Relaxed structures from a DFT study of the antiphase boundary on (3 1 0) with displacement vector 1/2[1 -1 1] in CsCl-type IrAl

They can include metastable forms and reference structures, such as a clean host or a free molecule. Learned potentials proposed many of the starting structures, and made any amorphous part.

The faulted cell (38 Al and 38 Ir atoms), relaxed in r2SCAN:
76
Lattice="2.9936 0 -0.0001 0 9.4666 0.006 -0.0006 3.8096 36.5094" pbc="T T T"
Ir 0 0 0
Al 1.497 4.733 0
Ir 0 2.83 0.951
Al 1.497 7.579 0.951
Al 1.497 0.943 1.915
Ir 0 5.668 1.878
Al 1.497 3.758 2.847
Ir 0 8.525 2.831
Ir 2.993 1.873 3.843
Al 1.496 6.6 3.759
Ir 0 4.698 4.707
Al 1.496 9.485 4.799
Ir 2.993 7.563 5.583
Al 1.496 2.802 5.779
Al 1.496 5.637 6.588
Ir 2.993 0.847 6.867
Al 1.496 8.353 7.519
Ir 2.993 3.789 7.586
Ir 2.993 6.565 8.343
Al 1.496 2.038 8.619
Al 0 9.337 9.632
Ir 1.497 4.826 9.91
Al 0 3.036 10.728
Ir 1.497 7.592 10.674
Ir 1.497 10.54 11.373
Al 0 5.746 11.669
Al 0 8.586 12.475
Ir 1.497 3.82 12.668
Al 0 1.898 13.45
Ir 1.497 6.688 13.548
Ir 1.497 9.512 14.411
Al 0 4.784 14.494
Ir 1.496 2.859 15.421
Al 0 7.626 15.408
Al 0 10.44 16.338
Ir 1.496 5.716 16.374
Al -0.001 3.804 17.301
Ir 1.496 8.553 17.304
Ir 1.496 1.916 18.253
Al 2.993 6.65 18.253
Ir 1.496 4.747 19.203
Al 2.993 9.496 19.206
Ir 1.496 7.584 20.133
Al 2.993 2.859 20.168
Al 2.993 5.673 21.099
Ir 1.496 10.441 21.086
Al 2.993 8.516 22.013
Ir 1.496 3.788 22.096
Ir 1.496 6.612 22.959
Al 2.992 11.402 23.057
Ir 1.495 9.48 23.839
Al 2.992 4.713 24.032
Al 2.992 7.554 24.837
Ir 1.496 2.76 25.134
Ir 1.496 5.708 25.833
Al 2.992 10.263 25.779
Ir 1.495 8.473 26.597
Al 2.993 3.962 26.875
Al 1.496 11.261 27.887
Ir -0.001 6.735 28.164
Ir -0.001 9.51 28.921
Al 1.496 4.947 28.988
Ir -0.001 12.452 29.639
Al 1.496 7.662 29.919
Al 1.496 10.498 30.728
Ir -0.001 5.736 30.924
Al 1.496 3.815 31.708
Ir 2.993 8.602 31.8
Al 1.496 6.699 32.748
Ir -0.001 11.427 32.664
Ir 2.993 4.775 33.676
Al 1.496 9.541 33.66
Ir 2.993 7.632 34.629
Al 1.496 12.357 34.592
Al 1.496 5.721 35.556
Ir 2.992 10.469 35.556
